Relaxed structures from a DFT study of an O vacancy near the interface of Al2O3 on cation-terminated In0.5Ga0.5As(001)

They can include metastable forms and reference structures, such as a clean host or a free molecule. Learned potentials proposed many of the starting structures, and made any amorphous part.

A reaction's end (Al58As48Ga28H3In28O97, charge +1), relaxed in r2SCAN:
262
Lattice="11.849 0 0 0 11.7451 0 0.4268 0.5867 31.418" pbc="T T T"
In 6.567 5.619 0.048
In 0.482 0.105 0.086
Ga 9.124 3.126 0.114
O 7.904 10.596 0.137
Ga 2.688 3.311 0.247
In 11.458 6.61 0.302
In 6.16 0.072 0.444
Ga 2.936 9.188 0.887
Ga 9.002 9.281 0.867
As 4.395 4.762 1.514
As 7.659 1.825 1.66
As 10.271 4.723 1.669
As 1.693 1.69 1.835
As 1.566 7.492 1.849
As 7.55 7.486 1.757
As 10.562 10.8 1.9
As 4.447 10.668 2.008
In 0.07 3.25 3.127
In 5.936 3.293 3.075
Ga 9.033 0.397 3.228
Ga 3.124 6.109 3.194
Ga 8.902 6.1 3.25
In 6.018 8.998 3.283
In 0.1 9.143 3.329
Ga 3.029 0.385 3.397
As 1.698 4.679 4.638
As 7.644 10.584 4.625
As 4.471 1.844 4.722
As 10.313 1.887 4.708
As 7.526 4.665 4.688
As 4.34 7.64 4.726
As 10.304 7.611 4.678
As 1.701 10.593 4.788
In 6.047 0.296 6.131
In 11.902 0.367 6.138
In 0.107 6.178 6.117
Ga 8.968 9.125 6.123
Ga 3.048 3.27 6.153
Ga 8.929 3.279 6.177
In 5.985 6.187 6.15
Ga 3.037 9.135 6.223
As 1.665 1.817 7.614
As 7.592 1.792 7.64
As 4.384 4.742 7.627
As 10.318 4.751 7.61
As 1.648 7.671 7.64
As 7.578 7.689 7.597
As 4.416 10.624 7.634
As 10.314 10.618 7.586
Ga 8.956 6.236 9.049
Ga 8.973 0.328 9.07
Ga 3.025 0.353 9.068
In 5.991 3.285 9.084
In 11.907 3.277 9.081
Ga 3.028 6.211 9.069
In 5.989 9.141 9.093
In 11.892 9.172 9.075
As 4.369 1.837 10.54
As 1.636 4.791 10.53
As 7.585 4.794 10.535
As 10.289 7.704 10.54
As 1.636 10.65 10.543
As 7.607 10.611 10.531
As 10.319 1.802 10.56
As 4.389 7.655 10.552
In 6.037 0.392 11.936
Ga 2.984 9.132 11.943
Ga 3.006 3.342 11.964
Ga 8.959 3.324 11.969
In 11.912 6.275 12.001
Ga 8.913 9.13 12.019
In 11.912 0.363 12.066
In 6.01 6.241 12.062
As 4.43 10.588 13.288
As 7.557 1.918 13.425
As 1.643 1.949 13.464
As 4.364 4.772 13.487
As 10.304 4.817 13.459
As 1.624 7.739 13.514
As 10.265 10.589 13.474
As 7.582 7.699 13.599
Ga 3.136 0.387 14.628
Ga 8.909 0.406 14.804
Ga 2.996 6.245 14.922
In 5.914 9.244 14.945
In 5.925 3.294 14.973
In 11.941 3.493 14.987
Ga 8.946 6.153 15.035
In 11.777 9.104 15.02
As 1.678 10.8 16.014
As 10.227 1.916 16.237
As 4.473 1.573 16.304
As 7.443 10.873 16.316
As 4.378 7.676 16.449
As 7.589 4.629 16.516
As 1.735 4.886 16.551
As 10.304 7.553 16.639
In 0.322 0.781 17.431
Ga 2.773 9.18 17.468
Ga 8.673 9.183 17.51
Ga 3.026 2.986 17.609
In 6.323 6.484 17.784
Ga 8.857 2.934 17.986
O 1.189 8.401 18.198
In 6.076 0.489 18.258
In 0.359 6.42 18.313
O 7.279 8.207 18.36
O 1.554 2.167 18.523
O 11.422 11.07 18.69
O 7.943 1.519 18.892
O 4.278 3.388 18.944
H 9.675 3.787 18.995
Al 0.875 9.891 19.141
O 2.659 10.274 19.082
O 8.689 10.1 19.202
O 4.344 0.735 19.557
O 5.639 10.212 19.722
O 0.722 4.698 19.772
Al 4.541 4.864 19.842
O 6.061 5.828 19.785
Al 7.137 9.277 19.784
Al 1.168 2.991 20.043
Al 10.182 10.625 20.084
Al 3.998 10.836 20.144
O 11.746 9.712 20.548
Al 4.399 2.221 20.588
O 11.847 7.109 20.595
Al 8.136 1.442 20.699
H 1.373 7.85 20.692
O 11.552 2.409 20.834
O 6.341 2.098 20.872
Al 3.248 6.655 20.939
O 2.301 8.16 20.949
O 9.883 0.429 21.031
O 2.622 2.912 21.086
O 7.209 8.17 21.204
Al 0.484 5.565 21.27
O 4.837 3.924 21.381
Al 6.24 6.666 21.378
O 8.65 3.041 21.451
O 9.555 9.588 21.513
Al 11.061 8.445 21.619
O 3.178 10.539 21.786
O 7.539 11.869 21.844
Al 10.354 3.298 21.904
Al 6.736 3.611 21.886
Al 11.423 0.95 22.012
O 2.155 5.639 22.003
O 4.614 6.919 22.039
O 4.373 1.051 22.151
O 10.99 4.916 22.222
O 6.984 5.361 22.332
O 1.313 0.88 22.477
Al 6.091 0.984 22.538
Al 3.097 4.051 22.451
O 9.911 7.391 22.548
Al 8.466 8.503 22.531
Al 2.206 9.164 22.478
Al 9.074 11.31 22.812
O 0.442 8.869 22.861
Al 2.936 11.982 22.895
O 11.011 2.279 23.232
O 10.938 11.359 23.165
O 6.61 2.591 23.315
Al 10.314 6.007 23.54
O 1.649 3.718 23.631
O 4.199 4.722 23.686
O 2.988 8.108 23.675
O 8.549 9.875 23.738
Al 3.84 6.532 23.816
O 7.595 7.596 23.845
O 8.919 1.043 23.925
Al 1.254 2.019 23.908
Al 7.347 5.883 24.023
Al 11.937 10.204 23.995
O 1.935 10.388 24.122
O 9.002 5.081 24.22
O 6.261 12.088 24.313
O 2.91 1.294 24.374
O 11.795 6.302 24.47
Al 7.412 1.671 24.56
Al 1.228 5.069 24.765
O 5.282 6.72 24.804
Al 10.348 1.61 24.928
Al 8.191 8.841 25.145
Al 2.5 8.979 25.134
O 12.147 1.402 25.239
O 6.842 4.726 25.248
Al 5.068 4.691 25.266
O 2.678 5.895 25.27
O 11.051 9.513 25.332
O 6.381 9.463 25.41
O 9.503 7.479 25.545
Al 8.574 4.071 25.717
Al 11.464 7.731 25.728
O 10.287 3.299 25.783
Al 6.126 11.158 25.83
Al 3.776 1.46 25.925
Al 5.43 8.088 25.939
O 7.89 2.436 26.023
O 4.666 3.037 25.974
O 1.31 8.289 26.206
O 1.078 4.25 26.332
O 3.787 8.724 26.28
O 9.791 12.188 26.291
O 4.625 11.763 26.507
O 8.616 9.62 26.73
Al 10.295 10.455 26.76
Al 0.781 1.01 26.873
O 4.564 5.341 26.957
O 2.439 1.463 27.124
Al 11.449 3.627 27.109
Al 2.661 5.067 27.057
O 11.183 6.549 27.079
Al 9.415 6.604 27.078
O 6.607 7.417 27.121
O 12.144 11.137 27.094
O 6.988 11.989 27.185
O 8.771 4.985 27.255
Al 8.489 1.223 27.371
Al 2.639 8.061 27.638
Al 4.902 3.634 27.752
O 11.577 2.029 27.882
O 1.945 6.419 28
Al 7.647 8.777 28.076
O 3.147 3.769 28.236
Al 5.628 6.297 28.184
O 10.845 9.425 28.256
Al 5.458 12.043 28.346
O 4.954 2.038 28.436
O 8.811 2.616 28.531
O 6.307 4.577 28.502
Al 12.139 6.174 28.485
O 8.9 7.413 28.492
O 4.191 7.519 28.467
O 6.074 9.676 28.458
Al 8.05 4.181 28.738
O 11.771 4.461 28.697
O 1.986 9.484 28.72
Al 0.392 10.383 28.658
Al 3.123 1.916 28.771
O 9.268 11.997 28.817
O 3.747 11.859 29.132
Al 10.585 1.367 29.246
Al 10.014 8.435 29.495
Al 5.218 8.541 29.472
O 8.45 9.453 29.553
O 11.456 7.154 29.71
O 11.771 11.744 29.746
O 6.231 7.099 29.773
Al 3.053 10.447 29.782
Al 8.103 11.119 29.801
O 6.554 11.998 29.822
O 1.749 2.096 29.919
Al 0.665 3.502 30.031
O 8.364 4.729 30.44
O 10.912 2.65 30.576
O 4.208 9.368 30.619
H 4.157 3.232 30.705
O 1.515 4.636 31.055
O 10.486 8.805 31.205
O 2.162 10.779 31.258

A reaction's end (Al58As48Ga28H3In28O97, charge +1), relaxed in HSE06:
262
Lattice="11.849 0 0 0 11.7451 0 0.4268 0.5867 31.418" pbc="T T T"
In 6.511 5.641 0.025
In 0.512 0.084 0.088
Ga 9.085 3.128 0.08
O 7.891 10.584 0.139
Ga 2.679 3.303 0.247
In 11.417 6.608 0.28
In 6.152 0.039 0.473
Ga 2.936 9.141 0.844
Ga 8.981 9.263 0.86
As 4.405 4.728 1.526
As 7.658 1.802 1.659
As 10.267 4.697 1.655
As 1.7 1.663 1.837
As 1.552 7.458 1.827
As 7.539 7.456 1.759
As 10.572 10.764 1.888
As 4.442 10.606 2.011
In 0.061 3.214 3.121
In 5.946 3.259 3.084
Ga 9.042 0.363 3.223
Ga 3.116 6.075 3.189
Ga 8.903 6.062 3.246
In 6.017 8.953 3.299
In 0.105 9.106 3.324
Ga 3.03 0.336 3.399
As 1.699 4.63 4.635
As 7.653 10.538 4.627
As 4.486 1.793 4.721
As 10.332 1.834 4.717
As 7.536 4.623 4.699
As 4.352 7.582 4.737
As 10.319 7.566 4.677
As 1.701 10.542 4.8
In 6.058 0.243 6.133
In 0.114 6.122 6.118
Ga 8.979 9.071 6.131
In 11.907 0.308 6.163
Ga 3.056 3.214 6.156
Ga 8.941 3.224 6.187
In 5.993 6.13 6.172
Ga 3.047 9.075 6.232
As 7.604 1.726 7.649
As 1.683 1.755 7.63
As 4.403 4.671 7.646
As 10.344 4.686 7.62
As 1.663 7.595 7.649
As 7.595 7.628 7.616
As 10.327 10.546 7.615
As 4.443 10.557 7.639
Ga 3.052 0.28 9.081
Ga 8.977 0.259 9.098
In 6.005 3.205 9.101
In 11.926 3.211 9.098
Ga 3.042 6.136 9.096
Ga 8.979 6.162 9.065
In 6.009 9.08 9.111
In 11.91 9.081 9.088
As 7.611 4.705 10.547
As 1.657 10.564 10.541
As 4.408 1.743 10.57
As 10.347 1.726 10.576
As 1.658 4.702 10.568
As 4.42 7.584 10.571
As 10.338 7.597 10.573
As 7.607 10.544 10.578
In 6.043 0.31 12.027
Ga 3.027 3.228 11.995
Ga 8.983 3.239 11.995
Ga 8.958 9.049 12.019
Ga 3.006 9.059 11.959
In 11.939 0.268 12.063
In 6.038 6.151 12.062
In 11.935 6.155 12.071
As 4.391 10.521 13.37
As 1.654 1.82 13.497
As 7.62 1.829 13.488
As 10.361 4.65 13.534
As 4.407 4.667 13.485
As 1.662 7.66 13.539
As 10.307 10.508 13.488
As 7.644 7.595 13.572
Ga 3.075 0.283 14.774
Ga 8.985 0.313 14.881
Ga 3.034 6.127 14.919
In 5.988 9.15 14.882
In 5.963 3.213 14.995
Ga 9.009 6.066 15.035
In 11.816 9.029 15.024
In 11.926 3.231 15.089
As 1.592 10.708 16.235
As 7.444 10.788 16.296
As 4.496 1.519 16.355
As 4.495 7.566 16.368
As 10.367 1.606 16.491
As 7.647 4.553 16.523
As 1.72 4.756 16.494
As 10.36 7.489 16.636
Ga 2.903 9.058 17.404
Ga 8.752 9.153 17.489
Ga 3.037 2.962 17.616
In 6.447 6.479 17.751
In 0.412 0.521 18.015
Ga 8.878 2.835 18.006
O 1.637 7.912 18.23
In 6.097 0.421 18.26
In 0.343 6.247 18.261
O 7.389 8.187 18.388
O 1.623 2.144 18.588
O 7.844 1.521 18.934
O 4.259 3.457 18.966
H 9.631 3.734 19.033
O 2.846 10.029 19.089
O 8.772 10.189 19.114
O 4.366 0.75 19.607
Al 1.398 8.992 19.584
O 0.819 4.671 19.732
H 3.394 6.011 19.706
Al 7.242 9.331 19.748
O 5.752 10.291 19.665
O 5.969 5.963 19.769
O 11.555 9.355 19.818
Al 4.624 4.856 19.888
O 11.67 11.791 19.944
Al 1.185 2.983 20.07
Al 10.224 10.661 20.12
Al 4.069 10.828 20.134
O 11.785 6.963 20.442
Al 4.392 2.27 20.612
Al 8.034 1.496 20.748
O 11.504 2.537 20.825
O 6.303 2.286 20.906
O 2.317 8.316 20.942
O 9.598 0.513 21.112
O 2.617 2.933 21.114
Al 0.457 5.519 21.219
Al 3.119 6.834 21.15
O 7.235 8.245 21.185
Al 11.042 8.357 21.319
O 4.735 4.054 21.429
Al 6.252 6.76 21.373
O 9.637 9.545 21.384
O 8.612 3.11 21.521
Al 11.46 0.862 21.625
O 3.225 10.638 21.786
O 7.369 11.97 21.922
Al 10.34 3.294 21.964
Al 6.833 3.689 21.958
O 2.129 5.636 21.964
O 4.608 6.921 21.994
O 4.346 1.212 22.186
O 10.981 4.926 22.229
O 6.972 5.456 22.339
O 1.282 0.935 22.391
Al 3.081 4.071 22.479
O 9.943 7.41 22.46
Al 8.546 8.573 22.482
O 0.385 9.06 22.494
Al 2.193 9.275 22.464
Al 6.018 1.103 22.646
Al 9.022 11.519 22.801
Al 2.905 12.119 22.82
O 10.905 11.441 22.997
O 11.051 2.325 23.26
O 6.566 2.701 23.387
Al 10.298 6.054 23.497
O 1.633 3.754 23.633
O 2.904 8.076 23.602
O 8.593 9.981 23.644
O 4.172 4.761 23.742
Al 1.068 2.06 23.801
O 7.654 7.706 23.808
Al 11.837 10.223 23.796
Al 3.835 6.557 23.923
O 8.888 1.171 23.955
O 1.83 10.321 24.046
Al 7.275 6.021 24.058
O 8.966 5.195 24.237
O 6.217 0.462 24.392
O 2.83 1.278 24.366
O 11.778 6.363 24.441
Al 7.386 1.765 24.62
O 5.356 6.861 24.718
Al 1.196 5.115 24.754
Al 10.343 1.697 24.93
Al 2.425 8.967 25.076
Al 8.218 8.957 25.081
O 12.121 1.459 25.244
O 6.825 4.78 25.231
O 11.059 9.563 25.222
Al 5.088 4.556 25.252
O 2.636 5.971 25.266
O 6.405 9.56 25.391
O 9.51 7.572 25.543
Al 8.571 4.157 25.716
Al 11.429 7.777 25.708
O 10.279 3.382 25.792
Al 3.721 1.43 25.902
Al 5.444 8.185 25.908
Al 6.128 11.231 25.88
O 4.672 2.974 25.981
O 7.885 2.532 26.058
O 1.274 8.317 26.2
O 3.757 8.752 26.179
O 9.781 0.514 26.292
O 1.069 4.308 26.325
O 4.615 11.789 26.554
O 8.634 9.712 26.675
Al 10.322 10.517 26.694
Al 0.769 1.052 26.849
O 4.558 5.332 26.868
Al 2.649 5.104 27.037
O 2.425 1.476 27.134
Al 11.452 3.671 27.112
O 11.166 6.574 27.054
Al 9.402 6.667 27.054
O 6.615 7.47 27.072
O 12.126 11.178 27.057
O 6.987 12.071 27.22
O 8.731 5.068 27.251
Al 8.496 1.307 27.398
Al 2.63 8.095 27.577
Al 4.877 3.653 27.752
O 11.58 2.069 27.878
O 1.946 6.459 27.982
Al 7.666 8.854 28.021
Al 5.629 6.33 28.105
O 3.132 3.807 28.21
O 10.853 9.457 28.201
O 4.205 7.555 28.357
O 6.079 9.7 28.41
Al 5.45 12.109 28.374
O 4.936 2.089 28.49
O 8.758 2.699 28.53
O 6.271 4.624 28.467
Al 12.135 6.213 28.455
O 8.891 7.484 28.461
Al 0.405 10.402 28.604
Al 8.012 4.246 28.725
O 11.781 4.5 28.697
O 2 9.523 28.664
Al 3.107 1.944 28.774
O 9.277 12.091 28.854
O 3.743 11.895 29.148
Al 10.654 1.367 29.258
Al 5.219 8.555 29.402
Al 10.016 8.488 29.455
O 8.469 9.53 29.492
O 6.194 7.104 29.735
O 11.468 7.201 29.68
O 11.815 11.745 29.724
Al 3.057 10.463 29.753
Al 8.111 11.179 29.799
O 6.542 12.017 29.846
O 1.735 2.121 29.918
Al 0.657 3.529 30.035
O 8.316 4.764 30.442
O 10.905 2.671 30.561
O 4.2 9.355 30.561
H 4.142 3.235 30.689
O 1.51 4.636 31.077
O 10.448 8.795 31.182
O 2.171 10.759 31.237

A reaction's end (Al58As48Ga28H3In28O97, charge +1), relaxed in HSE06:
262
Lattice="11.849 0 0 0 11.7451 0 0.4268 0.5867 31.418" pbc="T T T"
In 6.517 5.632 0.039
In 0.507 0.092 0.092
Ga 9.083 3.123 0.088
O 7.863 10.567 0.137
Ga 2.673 3.301 0.247
In 11.42 6.604 0.286
In 6.144 0.044 0.472
Ga 2.931 9.16 0.853
Ga 8.97 9.26 0.854
As 4.395 4.733 1.526
As 7.647 1.806 1.663
As 10.257 4.702 1.66
As 1.688 1.673 1.844
As 1.545 7.474 1.831
As 7.53 7.46 1.766
As 10.555 10.77 1.882
As 4.435 10.624 2.021
In 0.049 3.224 3.124
In 5.934 3.267 3.086
Ga 9.031 0.37 3.223
Ga 3.106 6.087 3.187
Ga 8.894 6.072 3.251
In 6.007 8.965 3.298
In 0.09 9.12 3.323
Ga 3.018 0.35 3.406
As 1.683 4.648 4.634
As 7.638 10.553 4.628
As 4.47 1.811 4.727
As 10.316 1.848 4.717
As 7.52 4.637 4.701
As 4.337 7.598 4.736
As 10.304 7.582 4.68
As 1.683 10.558 4.801
In 6.043 0.259 6.133
In 0.099 6.141 6.118
Ga 8.963 9.091 6.13
In 11.892 0.327 6.164
Ga 3.037 3.237 6.155
Ga 8.925 3.24 6.186
In 5.978 6.15 6.169
Ga 3.031 9.093 6.23
As 7.585 1.748 7.649
As 1.663 1.781 7.629
As 4.378 4.699 7.642
As 10.324 4.709 7.619
As 1.643 7.619 7.648
As 7.574 7.652 7.614
As 4.423 10.58 7.639
As 10.307 10.571 7.613
Ga 3.032 0.308 9.076
Ga 8.958 0.284 9.097
In 5.979 3.232 9.089
In 11.905 3.237 9.098
Ga 3.021 6.164 9.097
Ga 8.957 6.19 9.062
In 5.99 9.105 9.111
In 11.888 9.106 9.084
As 7.572 4.74 10.534
As 1.631 10.598 10.534
As 4.387 1.774 10.566
As 10.322 1.757 10.575
As 1.633 4.734 10.569
As 4.394 7.617 10.572
As 10.313 7.63 10.57
As 7.587 10.572 10.577
In 6.026 0.346 12.021
Ga 3.006 3.261 11.987
Ga 8.942 3.277 11.971
Ga 2.98 9.1 11.951
Ga 8.936 9.081 12.022
In 11.914 0.295 12.061
In 6.012 6.187 12.066
In 11.912 6.195 12.069
As 4.374 10.56 13.36
As 1.631 1.855 13.49
As 7.607 1.86 13.485
As 4.38 4.696 13.487
As 10.293 4.705 13.502
As 1.631 7.714 13.53
As 10.283 10.54 13.494
As 7.612 7.637 13.576
Ga 3.048 0.307 14.761
Ga 8.966 0.346 14.891
Ga 3.008 6.183 14.896
In 5.958 9.194 14.888
In 5.958 3.249 14.982
In 11.831 3.253 15.017
Ga 8.972 6.114 15.048
In 11.788 9.068 15.043
As 1.585 10.748 16.24
As 7.41 10.843 16.306
As 4.47 1.553 16.364
As 1.561 4.847 16.393
As 4.479 7.596 16.356
As 10.362 1.635 16.497
As 7.617 4.596 16.553
As 10.321 7.536 16.654
Ga 2.877 3.064 17.383
Ga 2.888 9.076 17.395
Ga 8.726 9.22 17.512
In 6.431 6.56 17.782
In 0.437 0.581 18.023
Ga 8.89 2.865 18.026
H 5.162 3.629 17.982
O 1.581 7.964 18.195
In 6.099 0.445 18.32
In 0.309 6.287 18.301
O 4.355 3.98 18.38
O 7.353 8.285 18.407
O 1.682 2.223 18.58
O 7.873 1.535 18.945
H 9.666 3.78 19.021
O 2.865 10.027 19.091
O 8.797 10.225 19.153
O 4.287 0.82 19.633
Al 1.43 8.993 19.601
O 5.763 10.389 19.701
O 0.861 4.698 19.759
Al 4.563 5.015 19.843
O 6.02 6.052 19.763
Al 7.247 9.387 19.809
O 11.595 9.364 19.894
O 11.728 11.799 19.932
Al 1.265 3.023 20.088
Al 10.273 10.66 20.148
Al 4.044 10.861 20.151
O 11.682 6.938 20.419
Al 8.101 1.364 20.77
O 11.588 2.544 20.83
Al 4.484 2.116 20.865
O 2.308 8.206 20.918
O 6.355 1.901 20.988
Al 3.169 6.685 20.956
O 9.686 0.496 21.119
O 2.759 3.004 21.129
O 5.114 3.856 21.057
Al 0.431 5.543 21.232
O 7.227 8.269 21.221
Al 6.242 6.758 21.396
Al 11.042 8.348 21.353
O 9.649 9.553 21.428
O 8.62 3.041 21.459
Al 11.516 0.863 21.636
O 3.192 10.566 21.766
Al 10.348 3.258 21.94
Al 6.812 3.593 21.859
O 7.497 11.748 21.949
O 2.062 5.684 22.046
O 4.586 6.948 22.035
O 10.969 4.899 22.23
O 4.388 1.014 22.312
O 6.977 5.397 22.304
O 1.34 0.936 22.384
Al 2.22 9.164 22.427
O 9.938 7.388 22.483
Al 8.54 8.542 22.512
O 0.413 8.983 22.548
Al 6.127 0.92 22.641
Al 2.888 4.116 22.551
Al 9.102 11.41 22.826
Al 2.876 11.966 22.938
O 10.976 11.393 22.992
O 11.059 2.267 23.232
O 6.617 2.606 23.325
Al 10.309 6.025 23.506
O 4.193 4.714 23.567
O 2.915 8.084 23.648
O 1.545 3.723 23.667
O 8.653 9.898 23.709
Al 1.074 2.005 23.824
Al 3.832 6.548 23.764
O 7.618 7.633 23.817
Al 11.884 10.184 23.815
O 8.929 1.102 23.952
Al 7.346 5.915 23.993
O 1.891 10.357 24.028
O 8.996 5.13 24.23
O 2.801 1.277 24.399
O 6.301 12.123 24.4
O 11.776 6.348 24.459
Al 7.421 1.724 24.593
Al 1.172 5.1 24.786
O 5.263 6.737 24.76
Al 10.343 1.665 24.939
Al 8.206 8.886 25.111
Al 2.462 8.985 25.094
Al 5.036 4.707 25.215
O 6.815 4.752 25.205
O 2.689 5.85 25.218
O 11.09 9.543 25.241
O 12.108 1.422 25.256
O 6.39 9.498 25.398
O 9.509 7.535 25.541
Al 8.556 4.12 25.722
Al 11.441 7.764 25.715
O 10.275 3.349 25.797
Al 3.727 1.479 25.909
O 4.612 3.069 25.942
Al 5.429 8.112 25.901
Al 6.141 11.184 25.895
O 7.884 2.489 26.046
O 1.299 8.301 26.189
O 3.774 8.747 26.214
O 9.78 12.23 26.311
O 1.048 4.304 26.355
O 4.63 11.819 26.525
O 8.632 9.672 26.688
Al 10.322 10.492 26.703
Al 0.772 1.04 26.866
O 4.551 5.369 26.919
Al 2.654 5.087 27.038
O 2.424 1.486 27.141
Al 11.431 3.654 27.13
Al 9.405 6.645 27.061
O 11.171 6.574 27.066
O 6.604 7.445 27.087
O 12.137 11.164 27.071
O 8.734 5.044 27.248
O 6.993 12.031 27.241
Al 8.493 1.282 27.404
Al 2.642 8.091 27.599
Al 4.879 3.675 27.72
O 11.575 2.054 27.892
O 1.948 6.451 27.969
Al 7.662 8.827 28.037
Al 5.619 6.33 28.145
O 3.134 3.807 28.223
O 10.857 9.445 28.21
O 4.94 2.099 28.44
O 4.195 7.561 28.41
O 6.092 9.69 28.435
Al 5.452 12.125 28.364
O 8.752 2.686 28.524
O 6.274 4.621 28.479
Al 12.142 6.201 28.462
O 8.893 7.459 28.471
Al 0.406 10.394 28.62
Al 8.009 4.234 28.73
O 11.761 4.494 28.711
O 2.006 9.523 28.678
Al 3.112 1.961 28.772
O 9.266 12.08 28.872
O 3.751 11.908 29.143
Al 10.645 1.352 29.27
Al 5.223 8.561 29.431
Al 10.018 8.473 29.461
O 8.474 9.513 29.5
O 11.481 7.196 29.686
O 11.809 11.737 29.737
O 6.201 7.108 29.76
Al 3.065 10.477 29.756
Al 8.086 11.161 29.794
O 6.531 12.028 29.848
O 1.735 2.12 29.922
Al 0.65 3.522 30.04
O 8.317 4.755 30.447
O 10.9 2.66 30.571
O 4.21 9.38 30.582
H 4.14 3.223 30.696
O 1.505 4.635 31.076
O 10.446 8.784 31.189
O 2.175 10.776 31.238
